Relaxed structures from a DFT study of an adlayer of N(CH3)2 on Si/Ti-terminated C54-TiSi2(131) (axes a < b < c)

They can include metastable forms and reference structures, such as a clean host or a free molecule. Learned potentials proposed many of the starting structures, and made any amorphous part.

A slab (C10H30N5Si48Ti24), relaxed in rev-vdW-DF2 with the first 36 atoms held:
117
Lattice="11.2998 0 0 -0.3276 9.7828 0 0 0 25" pbc="T T F"
Ti 2.534 0.134 6.02
Si -0.004 1.211 6
Si 8.731 2.317 6.04
Ti 6.192 3.394 6.02
Si 3.653 4.472 6
Si 1.088 5.578 6.04
Ti 9.849 6.655 6.02
Si 7.311 7.733 6
Si 4.746 8.839 6.04
Si 6.667 0.95 6.575
Si 4.103 2.057 6.615
Ti 1.564 3.134 6.596
Si 10.325 4.211 6.575
Si 7.76 5.317 6.615
Ti 5.221 6.395 6.596
Si 2.682 7.472 6.575
Si 0.117 8.578 6.615
Ti 8.879 9.656 6.596
Si 4.083 0.167 8.302
Si 1.518 1.274 8.342
Ti 10.279 2.351 8.322
Si 7.74 3.428 8.302
Si 5.175 4.535 8.342
Ti 2.636 5.612 8.322
Si 0.098 6.689 8.302
Si 8.832 7.796 8.342
Ti 6.294 8.873 8.322
Si 8.189 1.013 8.918
Ti 5.651 2.09 8.898
Si 3.112 3.168 8.878
Si 0.547 4.274 8.918
Ti 9.308 5.351 8.898
Si 6.769 6.428 8.878
Si 4.204 7.535 8.918
Ti 1.666 8.612 8.898
Si 10.427 9.69 8.878
Si 0.513 2.369 10.631
Ti 6.716 4.601 10.649
Si 4.178 5.647 10.595
Si 7.85 8.912 10.589
Si 5.546 0.251 10.676
Ti 3.068 1.314 10.663
Si 9.262 3.526 10.705
Si 1.579 6.765 10.678
Ti 10.357 7.855 10.703
Si 7.163 2.123 11.047
Si 3.217 8.621 11.149
Ti 2.08 4.298 11.176
Si 8.307 6.483 11.2
Ti 5.756 7.585 11.247
Si 0.67 9.732 11.221
Ti 9.739 1.042 11.34
Si 4.611 3.266 11.294
Si 10.872 5.386 11.257
Ti 7.139 0.279 12.766
Ti 3.141 6.751 12.844
Si 4.682 1.278 12.916
Si 2.007 2.383 12.863
Si 5.617 5.691 12.873
Si 0.696 7.788 12.905
Ti 10.784 3.464 12.995
Si 8.207 4.757 13.044
Si 9.316 8.948 13.042
Si 8.439 2.369 13.128
Si 3.497 4.283 13.415
Si 1.113 5.327 13.512
Si 7.263 7.526 13.481
Si 4.738 8.569 13.503
Si 0.101 0.94 13.564
Ti 6.081 3.333 13.707
Ti 9.869 6.544 13.713
Ti 2.263 9.712 13.661
H 7.025 0.494 14.902
N 6.087 8.18 14.946
N 10.985 2.104 14.98
H 9.002 1.383 15.265
H 1.718 2.658 15.35
H 5.409 6.26 15.511
N 5.853 3.552 15.644
C 6.584 9.41 15.597
N 2.397 9.602 15.606
H 7.961 3.716 15.707
N 9.922 6.608 15.671
H 1.013 8.002 15.72
H 10.328 4.548 15.777
H 4.211 1.28 15.891
C 9.875 1.696 15.854
C 0.798 2.425 15.898
H 3.778 3.577 16.038
C 5.717 7.2 15.988
H 9.57 8.646 16.006
H 7.552 9.232 16.085
H 5.859 9.765 16.344
C 7.095 3.723 16.382
C 10.239 5.419 16.439
C 1.706 8.57 16.357
C 3.581 0.594 16.473
H 10.184 0.857 16.505
H 9.577 2.531 16.506
H 0.532 3.301 16.511
H 0.993 1.572 16.57
C 4.737 3.725 16.552
H 6.583 7.001 16.643
H 4.883 7.589 16.596
C 9.666 7.71 16.569
H 2.425 7.852 16.808
H 7.109 4.691 16.924
H 4.731 4.744 16.994
H -0.099 5.54 16.983
H 7.233 2.92 17.14
H 3.908 9.713 17.078
H 2.996 1.191 17.203
H 9.455 5.207 17.197
H 8.741 7.544 17.164
H 1.126 9.017 17.192
H 10.489 7.833 17.303
H 4.799 3.016 17.403

A slab (C10H30N5Si48Ti24), relaxed in rev-vdW-DF2 with the first 36 atoms held:
117
Lattice="11.2998 0 0 -0.3276 9.7828 0 0 0 25" pbc="T T F"
Ti 2.534 0.134 6.02
Si -0.004 1.211 6
Si 8.731 2.317 6.04
Ti 6.192 3.394 6.02
Si 3.653 4.472 6
Si 1.088 5.578 6.04
Ti 9.849 6.655 6.02
Si 7.311 7.733 6
Si 4.746 8.839 6.04
Si 6.667 0.95 6.575
Si 4.103 2.057 6.615
Ti 1.564 3.134 6.596
Si 10.325 4.211 6.575
Si 7.76 5.317 6.615
Ti 5.221 6.395 6.596
Si 2.682 7.472 6.575
Si 0.117 8.578 6.615
Ti 8.879 9.656 6.596
Si 4.083 0.167 8.302
Si 1.518 1.274 8.342
Ti 10.279 2.351 8.322
Si 7.74 3.428 8.302
Si 5.175 4.535 8.342
Ti 2.636 5.612 8.322
Si 0.098 6.689 8.302
Si 8.832 7.796 8.342
Ti 6.294 8.873 8.322
Si 8.189 1.013 8.918
Ti 5.651 2.09 8.898
Si 3.112 3.168 8.878
Si 0.547 4.274 8.918
Ti 9.308 5.351 8.898
Si 6.769 6.428 8.878
Si 4.204 7.535 8.918
Ti 1.666 8.612 8.898
Si 10.427 9.69 8.878
Ti 3.061 1.324 10.641
Si 0.5 2.375 10.617
Si 4.18 5.655 10.593
Si 7.843 8.915 10.634
Si 5.555 0.251 10.702
Si 9.233 3.517 10.7
Ti 6.712 4.598 10.672
Si 1.562 6.753 10.672
Ti 10.376 7.84 10.655
Si 7.165 2.094 11.106
Si 3.19 8.611 11.073
Ti 2.085 4.304 11.158
Si 10.871 5.368 11.21
Si 8.325 6.484 11.191
Si 0.655 9.748 11.209
Si 4.611 3.27 11.267
Ti 5.762 7.569 11.301
Ti 9.732 1.046 11.354
Si 2.002 2.414 12.829
Ti 3.126 6.739 12.825
Si 0.669 7.795 12.875
Si 9.369 8.866 12.935
Ti 7.079 0.167 12.952
Si 4.592 1.412 12.969
Ti 10.758 3.48 12.974
Si 8.246 4.676 12.956
Si 5.664 5.7 12.956
Si 8.411 2.263 13.207
Si 4.474 8.786 13.179
Si 3.526 4.292 13.421
Si 1.121 5.319 13.45
Si 7.402 7.47 13.547
Si 0.066 1.002 13.582
Ti 2.508 0.013 13.667
Ti 6.106 3.331 13.72
Ti 9.894 6.447 13.701
N 10.985 2.289 14.928
N 6.916 8.572 14.972
H 4.994 7.672 15.249
H 8.981 1.677 15.301
H 1.732 2.831 15.276
H 8.891 9.282 15.349
N 2.826 0.318 15.546
H 1.336 8.352 15.503
N 9.722 6.172 15.636
N 5.939 3.545 15.664
C 9.851 2.08 15.834
C 0.785 2.718 15.814
H 4.786 5.309 15.817
H 7.782 5.354 15.788
C 5.795 8.15 15.833
H 4.018 2.003 15.868
H 0.465 6.646 15.912
C 7.982 9.002 15.894
H 6.957 1.73 15.983
C 1.858 9 16.233
H 9.558 3.038 16.29
H 0.524 3.694 16.255
C 3.56 1.178 16.43
C 8.627 5.65 16.424
H 5.367 9.024 16.351
H 7.958 0.08 16.482
C 5.239 4.54 16.455
C 10.852 6.47 16.498
H 10.117 1.372 16.643
H 0.924 1.985 16.628
C 6.573 2.586 16.554
H 6.143 7.427 16.592
H 8.246 8.199 16.601
H 2.587 8.361 16.776
H 4.364 0.615 16.947
H 8.952 4.763 17.008
H 1.091 9.349 16.956
H 7.41 3.045 17.118
H 4.431 4.071 17.055
H 10.664 7.363 17.131
H 2.917 1.595 17.232
H 5.923 5.036 17.175
H 11.061 5.623 17.185
H 8.271 6.38 17.181
H 5.857 2.201 17.305

A slab (C10H30N5Si48Ti24), relaxed in rev-vdW-DF2 with the first 36 atoms held:
117
Lattice="11.2998 0 0 -0.3276 9.7828 0 0 0 25" pbc="T T F"
Ti 2.534 0.134 6.02
Si -0.004 1.211 6
Si 8.731 2.317 6.04
Ti 6.192 3.394 6.02
Si 3.653 4.472 6
Si 1.088 5.578 6.04
Ti 9.849 6.655 6.02
Si 7.311 7.733 6
Si 4.746 8.839 6.04
Si 6.667 0.95 6.575
Si 4.103 2.057 6.615
Ti 1.564 3.134 6.596
Si 10.325 4.211 6.575
Si 7.76 5.317 6.615
Ti 5.221 6.395 6.596
Si 2.682 7.472 6.575
Si 0.117 8.578 6.615
Ti 8.879 9.656 6.596
Si 4.083 0.167 8.302
Si 1.518 1.274 8.342
Ti 10.279 2.351 8.322
Si 7.74 3.428 8.302
Si 5.175 4.535 8.342
Ti 2.636 5.612 8.322
Si 0.098 6.689 8.302
Si 8.832 7.796 8.342
Ti 6.294 8.873 8.322
Si 8.189 1.013 8.918
Ti 5.651 2.09 8.898
Si 3.112 3.168 8.878
Si 0.547 4.274 8.918
Ti 9.308 5.351 8.898
Si 6.769 6.428 8.878
Si 4.204 7.535 8.918
Ti 1.666 8.612 8.898
Si 10.427 9.69 8.878
Si 0.536 2.391 10.589
Si 4.17 5.63 10.631
Ti 10.374 7.862 10.65
Si 7.836 8.908 10.595
Si 5.565 0.243 10.678
Ti 3.043 1.334 10.703
Si 9.203 3.513 10.676
Ti 6.725 4.575 10.663
Si 1.62 6.787 10.705
Si 10.82 5.385 11.047
Si 7.202 2.099 11.149
Ti 9.741 1.064 11.247
Si 4.656 3.211 11.221
Ti 5.738 7.559 11.177
Si 0.665 9.745 11.2
Ti 2.097 4.303 11.339
Si 8.269 6.527 11.294
Si 3.23 8.648 11.257
Ti 7.127 0.23 12.844
Ti 10.797 3.541 12.766
Si 4.682 1.267 12.906
Si 8.34 4.54 12.916
Si 5.665 5.645 12.863
Si 9.275 8.952 12.873
Si 2.001 2.427 13.042
Ti 3.142 6.726 12.995
Si 0.566 8.019 13.044
Si 0.797 5.631 13.127
Si 7.155 7.544 13.416
Si 11.248 1.006 13.48
Si 8.722 2.049 13.502
Si 4.771 8.589 13.512
Si 3.758 4.202 13.564
Ti 2.555 0.024 13.712
Ti 6.248 3.191 13.661
Ti 9.74 6.595 13.707
N 10.071 1.661 14.945
H 10.682 3.758 14.898
N 3.343 5.367 14.979
H 1.357 4.653 15.266
H 5.376 5.919 15.349
H 9.061 9.526 15.512
C 10.567 2.892 15.594
N 6.382 3.081 15.607
N 9.521 6.817 15.646
N 2.608 0.092 15.67
H 5.001 1.477 15.721
H 0.328 6.999 15.711
H 2.695 7.817 15.782
H 7.865 4.543 15.89
C 2.232 4.963 15.854
C 4.455 5.688 15.898
C 9.7 0.682 15.988
H 2.247 2.13 15.999
H 7.446 6.83 16.038
H 0.233 2.716 16.085
H 9.84 3.249 16.339
C 5.693 2.047 16.358
C 10.761 6.997 16.384
C 2.605 8.69 16.442
C 7.236 3.857 16.473
H 2.538 4.123 16.505
H 1.937 5.798 16.507
H 4.191 6.564 16.51
H 10.567 0.481 16.642
H 8.868 1.075 16.597
C 2.348 1.196 16.565
H 4.65 4.834 16.569
C 8.403 6.983 16.552
H 6.414 1.331 16.809
H 10.766 7.966 16.927
H 8.392 8.002 16.995
H 3.569 8.817 16.981
H 7.893 3.195 17.078
H 10.905 6.196 17.142
H 1.423 1.028 17.16
H 5.113 2.493 17.192
H 6.65 4.454 17.203
H 1.824 8.479 17.203
H 3.169 1.325 17.298
H 8.469 6.274 17.403

A slab (C12H36N6Si48Ti24), relaxed in rev-vdW-DF2 with the first 36 atoms held:
126
Lattice="11.2998 0 0 -0.3276 9.7828 0 0 0 25" pbc="T T F"
Ti 2.534 0.134 6.02
Si -0.004 1.211 6
Si 8.731 2.317 6.04
Ti 6.192 3.394 6.02
Si 3.653 4.472 6
Si 1.088 5.578 6.04
Ti 9.849 6.655 6.02
Si 7.311 7.733 6
Si 4.746 8.839 6.04
Si 6.667 0.95 6.575
Si 4.103 2.057 6.615
Ti 1.564 3.134 6.596
Si 10.325 4.211 6.575
Si 7.76 5.317 6.615
Ti 5.221 6.395 6.596
Si 2.682 7.472 6.575
Si 0.117 8.578 6.615
Ti 8.879 9.656 6.596
Si 4.083 0.167 8.302
Si 1.518 1.274 8.342
Ti 10.279 2.351 8.322
Si 7.74 3.428 8.302
Si 5.175 4.535 8.342
Ti 2.636 5.612 8.322
Si 0.098 6.689 8.302
Si 8.832 7.796 8.342
Ti 6.294 8.873 8.322
Si 8.189 1.013 8.918
Ti 5.651 2.09 8.898
Si 3.112 3.168 8.878
Si 0.547 4.274 8.918
Ti 9.308 5.351 8.898
Si 6.769 6.428 8.878
Si 4.204 7.535 8.918
Ti 1.666 8.612 8.898
Si 10.427 9.69 8.878
Si 0.52 2.394 10.614
Si 4.178 5.655 10.614
Si 7.835 8.916 10.614
Si 5.542 0.238 10.688
Ti 3.062 1.333 10.678
Si 9.199 3.499 10.688
Ti 6.72 4.594 10.678
Si 1.556 6.76 10.689
Ti 10.377 7.855 10.678
Si 7.152 2.073 11.068
Si 10.809 5.333 11.068
Si 3.167 8.595 11.069
Si 4.651 3.239 11.188
Si 8.308 6.5 11.187
Si 0.666 9.761 11.187
Ti 9.743 1.048 11.296
Ti 2.101 4.309 11.296
Ti 5.758 7.569 11.295
Ti 7.08 0.176 12.922
Si 2 2.392 12.909
Ti 10.737 3.437 12.922
Si 5.657 5.653 12.91
Ti 3.094 6.698 12.922
Si 9.314 8.914 12.909
Si 4.629 1.439 12.974
Si 8.286 4.7 12.974
Si 0.643 7.961 12.974
Si 8.437 2.264 13.115
Si 0.794 5.525 13.115
Si 4.452 8.785 13.115
Si 0.021 0.951 13.538
Si 3.678 4.212 13.539
Si 7.335 7.472 13.539
Ti 2.553 0.054 13.715
Ti 6.21 3.315 13.715
Ti 9.867 6.576 13.715
N 10.841 2.141 14.924
N 3.198 5.401 14.925
N 6.856 8.661 14.924
H 8.811 1.524 15.191
H 1.168 4.782 15.192
H 4.826 8.043 15.191
H 1.559 2.591 15.403
H 5.215 5.852 15.404
H 8.873 9.113 15.404
N 2.941 0.27 15.628
N 6.598 3.53 15.629
N 10.255 6.792 15.629
H 6.108 1.489 15.808
C 9.667 1.896 15.769
H 9.759 4.752 15.806
C 2.024 5.156 15.77
H 2.118 8.012 15.809
C 5.68 8.418 15.769
H 3.706 2.217 15.896
C 0.614 2.36 15.9
H 7.358 5.479 15.9
C 4.27 5.621 15.901
H -0.281 8.739 15.898
C 7.927 8.882 15.901
H 9.362 2.832 16.262
H 1.717 6.092 16.262
H 5.373 9.355 16.259
C 6.438 2.334 16.43
C 10.092 5.595 16.428
C 2.45 8.857 16.43
C 3.424 1.328 16.48
H 0.753 1.452 16.514
C 7.079 4.589 16.482
H 4.409 4.715 16.516
C 10.737 7.849 16.481
H 8.066 7.976 16.516
H 9.905 1.157 16.556
H 0.336 3.188 16.57
H 2.261 4.418 16.558
H 3.992 6.451 16.57
H 5.918 7.681 16.558
H 7.65 9.713 16.569
H 7.386 2.053 16.933
H 11.04 5.31 16.93
H 3.398 8.574 16.933
H 4.304 0.983 17.051
H 7.96 4.245 17.052
H 0.318 7.504 17.052
H 2.675 1.622 17.245
H 5.694 2.49 17.236
H 6.329 4.879 17.248
H 9.349 5.753 17.235
H 9.988 8.142 17.247
H 1.706 9.015 17.235

A slab (C12H36N6Si48Ti24), relaxed in rev-vdW-DF2 with the first 36 atoms held:
126
Lattice="11.2998 0 0 -0.3276 9.7828 0 0 0 25" pbc="T T F"
Ti 2.534 0.134 6.02
Si -0.004 1.211 6
Si 8.731 2.317 6.04
Ti 6.192 3.394 6.02
Si 3.653 4.472 6
Si 1.088 5.578 6.04
Ti 9.849 6.655 6.02
Si 7.311 7.733 6
Si 4.746 8.839 6.04
Si 6.667 0.95 6.575
Si 4.103 2.057 6.615
Ti 1.564 3.134 6.596
Si 10.325 4.211 6.575
Si 7.76 5.317 6.615
Ti 5.221 6.395 6.596
Si 2.682 7.472 6.575
Si 0.117 8.578 6.615
Ti 8.879 9.656 6.596
Si 4.083 0.167 8.302
Si 1.518 1.274 8.342
Ti 10.279 2.351 8.322
Si 7.74 3.428 8.302
Si 5.175 4.535 8.342
Ti 2.636 5.612 8.322
Si 0.098 6.689 8.302
Si 8.832 7.796 8.342
Ti 6.294 8.873 8.322
Si 8.189 1.013 8.918
Ti 5.651 2.09 8.898
Si 3.112 3.168 8.878
Si 0.547 4.274 8.918
Ti 9.308 5.351 8.898
Si 6.769 6.428 8.878
Si 4.204 7.535 8.918
Ti 1.666 8.612 8.898
Si 10.427 9.69 8.878
Si 0.528 2.384 10.575
Si 4.186 5.648 10.633
Si 7.832 8.9 10.607
Si 5.554 0.247 10.672
Ti 3.04 1.345 10.688
Si 9.206 3.493 10.669
Ti 6.734 4.574 10.668
Si 1.598 6.771 10.697
Ti 10.369 7.858 10.666
Si 10.813 5.367 11.046
Si 7.194 2.098 11.155
Si 4.661 3.227 11.185
Si 8.294 6.494 11.235
Si 3.198 8.638 11.165
Si 0.656 9.755 11.2
Ti 9.741 1.048 11.251
Ti 2.104 4.291 11.301
Ti 5.749 7.562 11.305
Ti 7.086 0.253 12.834
Ti 10.795 3.513 12.758
Si 4.621 1.369 12.909
Si 5.723 5.607 12.899
Si 9.233 8.92 12.906
Si 1.988 2.433 13.021
Si 8.332 4.579 12.963
Ti 3.121 6.694 12.96
Si 0.599 7.992 13.009
Si 0.824 5.582 13.101
Si 4.522 8.712 13.277
Si 11.239 0.929 13.474
Si 8.732 2.031 13.464
Si 3.751 4.202 13.514
Si 7.282 7.508 13.643
Ti 2.529 0.042 13.729
Ti 6.239 3.198 13.677
Ti 9.862 6.567 13.7
H 7.147 0.347 14.931
N 10.067 1.583 14.923
H 10.679 3.669 14.882
N 3.258 5.366 14.902
H 1.385 4.403 15.164
H 5.06 6.431 15.285
N 6.812 7.99 15.296
C 10.554 2.802 15.573
N 6.109 2.982 15.633
N 10.263 6.857 15.601
C 6.372 9.333 15.594
H 5.277 9.461 15.602
H 9.064 9.461 15.572
N 2.61 0.109 15.704
H 4.347 1.837 15.694
C 2.152 4.917 15.76
H 9.28 5.029 15.793
C 4.344 5.79 15.81
H 3.035 7.94 15.842
H 0.132 8.592 15.841
C 9.67 0.653 15.995
H 7.89 4.006 16.015
H 1.993 2.081 16.08
H 0.211 2.634 16.08
H 4.876 4.923 16.226
H 7.28 6.175 16.221
H 9.819 3.13 16.32
H 1.685 5.779 16.262
C 5.058 2.322 16.372
C 9.892 5.71 16.396
C 11.011 7.766 16.427
H 8.818 1.078 16.547
H 2.518 4.216 16.533
C 7.051 7.21 16.491
C 2.827 8.798 16.487
C 2.158 1.139 16.614
C 7.091 3.493 16.558
H 3.915 6.367 16.643
H 6.74 9.648 16.59
H 10.505 0.518 16.697
H 10.786 5.162 16.763
H 0.545 7.232 16.925
H 4.507 3.04 17.019
H 3.766 9.096 17.001
H 1.222 0.841 17.134
H 5.471 1.553 17.059
H 7.899 7.618 17.078
H 7.541 2.68 17.169
H 6.164 7.2 17.155
H 6.649 4.214 17.281
H 9.3 5.991 17.29
H 10.384 8.17 17.251
H 2.126 8.481 17.284
H 2.901 1.33 17.414

A slab (C12H36N6Si48Ti24), relaxed in rev-vdW-DF2 with the first 36 atoms held:
126
Lattice="11.2998 0 0 -0.3276 9.7828 0 0 0 25" pbc="T T F"
Ti 2.534 0.134 6.02
Si -0.004 1.211 6
Si 8.731 2.317 6.04
Ti 6.192 3.394 6.02
Si 3.653 4.472 6
Si 1.088 5.578 6.04
Ti 9.849 6.655 6.02
Si 7.311 7.733 6
Si 4.746 8.839 6.04
Si 6.667 0.95 6.575
Si 4.103 2.057 6.615
Ti 1.564 3.134 6.596
Si 10.325 4.211 6.575
Si 7.76 5.317 6.615
Ti 5.221 6.395 6.596
Si 2.682 7.472 6.575
Si 0.117 8.578 6.615
Ti 8.879 9.656 6.596
Si 4.083 0.167 8.302
Si 1.518 1.274 8.342
Ti 10.279 2.351 8.322
Si 7.74 3.428 8.302
Si 5.175 4.535 8.342
Ti 2.636 5.612 8.322
Si 0.098 6.689 8.302
Si 8.832 7.796 8.342
Ti 6.294 8.873 8.322
Si 8.189 1.013 8.918
Ti 5.651 2.09 8.898
Si 3.112 3.168 8.878
Si 0.547 4.274 8.918
Ti 9.308 5.351 8.898
Si 6.769 6.428 8.878
Si 4.204 7.535 8.918
Ti 1.666 8.612 8.898
Si 10.427 9.69 8.878
Ti 3.07 1.328 10.643
Si 0.525 2.386 10.617
Si 4.178 5.645 10.606
Si 7.847 8.911 10.612
Si 5.547 0.233 10.681
Si 9.209 3.484 10.684
Ti 6.719 4.591 10.657
Si 1.578 6.77 10.678
Ti 10.364 7.859 10.699
Si 7.168 2.094 11.091
Si 10.786 5.328 11.072
Si 3.214 8.633 11.141
Si 4.655 3.235 11.236
Si 8.291 6.493 11.23
Si 0.675 9.754 11.17
Ti 9.753 1.042 11.333
Ti 2.102 4.299 11.293
Ti 5.757 7.561 11.25
Ti 7.111 0.242 12.831
Si 4.652 1.36 12.923
Si 2.054 2.368 12.898
Ti 10.765 3.42 12.915
Si 5.672 5.663 12.879
Ti 3.098 6.723 12.888
Si 8.225 4.731 13.033
Si 0.618 7.962 12.958
Si 9.283 8.932 13.032
Si 0.8 5.533 13.078
Si 8.466 2.293 13.182
Si 4.612 8.695 13.278
Si 0.109 0.931 13.537
Si 3.681 4.275 13.561
Ti 6.139 3.297 13.746
Ti 9.876 6.535 13.71
Si 7.286 7.515 13.652
Ti 2.277 9.752 13.665
N 3.101 5.588 14.837
N 11.013 1.976 15.018
H 7.053 0.121 15.156
H 1.187 4.723 15.181
H 9.067 1.173 15.322
H 5.109 6.014 15.29
H 1.723 2.602 15.387
N 6.884 7.776 15.358
N 2.577 9.781 15.588
H 8.134 3.206 15.671
N 6.032 3.35 15.718
C 1.959 5.298 15.709
C 4.115 6.25 15.675
N 10.046 6.49 15.666
H 3.991 7.342 15.659
H 1.208 8.203 15.725
H 4.471 1.364 15.814
H 10.04 4.386 15.761
C 9.952 1.47 15.897
C 0.815 2.315 15.931
H 7.032 5.764 15.946
C 6.785 9.103 15.927
H 10.326 8.542 15.976
H 1.495 6.23 16.06
C 3.78 0.769 16.422
C 7.306 3.14 16.382
H 4.033 3.594 16.354
C 10.082 5.259 16.429
C 6.967 6.765 16.393
C 1.821 8.839 16.377
H 10.31 0.597 16.471
H 5.867 9.21 16.534
H 1.061 1.455 16.574
H 9.669 2.241 16.63
H 0.502 3.143 16.585
H 2.281 4.713 16.59
C 10.215 7.619 16.555
H 7.65 9.345 16.576
H 4.042 5.901 16.717
C 5.048 3.525 16.761
H 7.343 2.15 16.885
H 11.005 5.197 17.044
H 7.84 6.912 17.045
H 2.484 8.19 16.985
H 4.372 0.11 17.094
H 3.208 1.447 17.091
H 9.234 5.193 17.138
H 6.079 6.805 17.052
H 1.143 9.353 17.091
H 7.478 3.907 17.166
H -0.192 7.484 17.197
H 9.366 7.748 17.254
H 5.267 4.431 17.36
H 5.078 2.68 17.477

A slab (C12H36N6Si48Ti24), relaxed in rev-vdW-DF2 with the first 36 atoms held:
126
Lattice="11.2998 0 0 -0.3276 9.7828 0 0 0 25" pbc="T T F"
Ti 2.534 0.134 6.02
Si -0.004 1.211 6
Si 8.731 2.317 6.04
Ti 6.192 3.394 6.02
Si 3.653 4.472 6
Si 1.088 5.578 6.04
Ti 9.849 6.655 6.02
Si 7.311 7.733 6
Si 4.746 8.839 6.04
Si 6.667 0.95 6.575
Si 4.103 2.057 6.615
Ti 1.564 3.134 6.596
Si 10.325 4.211 6.575
Si 7.76 5.317 6.615
Ti 5.221 6.395 6.596
Si 2.682 7.472 6.575
Si 0.117 8.578 6.615
Ti 8.879 9.656 6.596
Si 4.083 0.167 8.302
Si 1.518 1.274 8.342
Ti 10.279 2.351 8.322
Si 7.74 3.428 8.302
Si 5.175 4.535 8.342
Ti 2.636 5.612 8.322
Si 0.098 6.689 8.302
Si 8.832 7.796 8.342
Ti 6.294 8.873 8.322
Si 8.189 1.013 8.918
Ti 5.651 2.09 8.898
Si 3.112 3.168 8.878
Si 0.547 4.274 8.918
Ti 9.308 5.351 8.898
Si 6.769 6.428 8.878
Si 4.204 7.535 8.918
Ti 1.666 8.612 8.898
Si 10.427 9.69 8.878
Ti 3.057 1.289 10.628
Si 0.511 2.396 10.607
Si 4.169 5.66 10.595
Si 7.832 8.926 10.638
Si 5.569 0.234 10.673
Si 9.225 3.517 10.694
Ti 6.718 4.605 10.672
Si 1.527 6.768 10.696
Ti 10.36 7.866 10.711
Si 3.172 8.571 11.045
Si 7.179 2.095 11.111
Si 4.653 3.196 11.065
Si 10.818 5.382 11.208
Si 8.301 6.503 11.197
Si 0.65 9.772 11.213
Ti 9.739 1.051 11.325
Ti 2.054 4.344 11.32
Ti 5.752 7.568 11.286
Si 1.964 2.352 12.82
Ti 7.038 0.188 12.939
Si 4.583 1.45 12.932
Ti 10.758 3.473 12.946
Ti 3.127 6.694 12.891
Si 0.669 7.848 12.889
Si 8.293 4.688 12.969
Si 5.741 5.717 12.966
Si 9.319 8.941 13.007
Si 3.828 4.127 13.093
Si 4.415 8.814 13.095
Si 8.458 2.235 13.206
Si 7.352 7.506 13.55
Si 0.038 0.98 13.601
Si 0.986 5.441 13.591
Ti 2.509 0.052 13.736
Ti 6.205 3.314 13.695
Ti 9.869 6.553 13.77
N 10.918 2.257 14.94
N 2.287 5.93 14.892
N 6.666 8.561 14.935
H 4.85 7.437 15.088
H 3.248 4.02 15.199
H 1.687 2.583 15.288
H 8.957 1.539 15.355
H 1.222 7.688 15.367
H 4.471 1.564 15.535
H 8.582 9.24 15.479
N 6.376 3.579 15.64
H 9.671 4.544 15.615
N 2.703 0.431 15.677
C 0.721 2.815 15.747
C 3.013 4.959 15.724
H 6.392 5.676 15.745
N 9.96 6.629 15.747
C 5.487 8.098 15.695
H 0.61 3.9 15.823
C 1.93 6.994 15.828
C 9.849 1.902 15.884
H 6.567 1.519 16.004
H 4.878 8.952 16.027
C 7.637 8.962 15.952
H 3.96 5.403 16.057
H 2.832 7.55 16.129
C 3.748 1.222 16.282
H 0.538 9.419 16.32
C 6.383 4.804 16.407
C 9.86 5.322 16.367
H 10.209 8.61 16.413
H 7.59 0.03 16.541
H 9.548 2.777 16.478
H 10.188 1.118 16.588
C 6.567 2.469 16.551
H 2.427 4.69 16.624
H 5.809 7.534 16.588
H 7.813 8.127 16.646
C 1.805 0.009 16.732
H 1.467 6.567 16.737
H 3.336 2.12 16.797
H 0.715 2.396 16.766
C 10.184 7.589 16.802
H 10.786 5.072 16.927
H 4.287 0.647 17.066
H 7.523 2.563 17.105
H 5.509 4.867 17.089
H 7.274 4.854 17.062
H 9.036 5.297 17.106
H 5.765 2.432 17.316
H -0.169 7.391 17.337
H 1.572 0.845 17.419
H 1.926 9.002 17.369
H 9.391 7.529 17.576
